Orthorhombic Rb2Na2HfTe4 from first principles

Rb2Na2HfTe4 was derived from Cs2Na2HfTe4 (C222; itself a constructed crystal) by replacing Cs by Rb.

How was it computed?
Structure relaxed by r2SCAN in our DFT code. Also run on that structure: G0W0@r2SCAN (VASP). Relaxed separately: PBEsol (our DFT code).

Computing times, on virtual CPUs of a shared AMD EPYC server
Method | k-points | One run
r2SCAN (our DFT code) | 4×4×4 | 90 s on 1 CPU
PBEsol (our DFT code) | 4×4×4 | 51 s on 1 CPU
r2SCAN+D3(BJ) (our DFT code) | 4×4×4 | 55 s on 1 CPU
MS0 (VASP) | 4×4×4 | not given
HSE06 (our DFT code) | 2×2×2 | 64 s on 1 CPU
HISS (our DFT code) | 2×2×2 | 66 s on 1 CPU
G0W0@r2SCAN (VASP) | 2×2×2 | not given
evGW0@r2SCAN (VASP) | 2×2×2 | not given
One run is the wall time to compute the 9-atom cell from scratch, at fixed geometry with those k-points, plus any analysis of its bands, orbitals and charges, which differs between methods. Semilocal runs correct the energies, forces and stresses of HSE06 (our DFT code) and HISS (our DFT code) for a coarse k-mesh, and a single run's time leaves them out.

A machine-learned potential finds that this structure, once disturbed, distorts and gains at least 8 meV per atom. The G0W0@r2SCAN gap is rough, as its basis and k-mesh aren't fully converged. Spin-orbit coupling is left out of the properties listed below, though the crystal holds Te.

What does the calculation predict?
Property | r2SCAN | G0W0@r2SCAN | PBEsol
Band gap (eV) | 2.32 | 3.63 | 1.86
Formation energy (eV/atom) | −1.146 | n/a | −0.893
Volume per atom (Å³) | 42.75 | n/a | 41.03
Harmonic-mean electron mass (m_e) | 1.210 | n/a | 1.090

In r2SCAN the gap is direct; the valence edge is mainly Te p; the conduction edge is mainly Hf d. The self-consistent evGW0@r2SCAN in the program VASP gives a band gap of 3.72 eV. LDA in the program VASP disagrees on the volume per atom, giving 37.97 Å³.

What is known of its stability?
At 0 K, r2SCAN finds a vibration that is very soft or unstable.

Where are the atoms?
data_Rb2Na2HfTe4
_symmetry_space_group_name_H-M 'C222'
_symmetry_Int_Tables_number 21
_cell_length_a 7.149
_cell_length_b 15.069
_cell_length_c 7.143
_cell_angle_alpha 90
_cell_angle_beta 90
_cell_angle_gamma 90
loop_
_atom_site_label
_atom_site_fract_x
_atom_site_fract_y
_atom_site_fract_z
Na1 0 0 0
Na2 0 0.5 0.5
Te1 0.2147 0.6104 0.2155
Rb1 0.25 0.25 0.2409
Hf1 0 0.5 0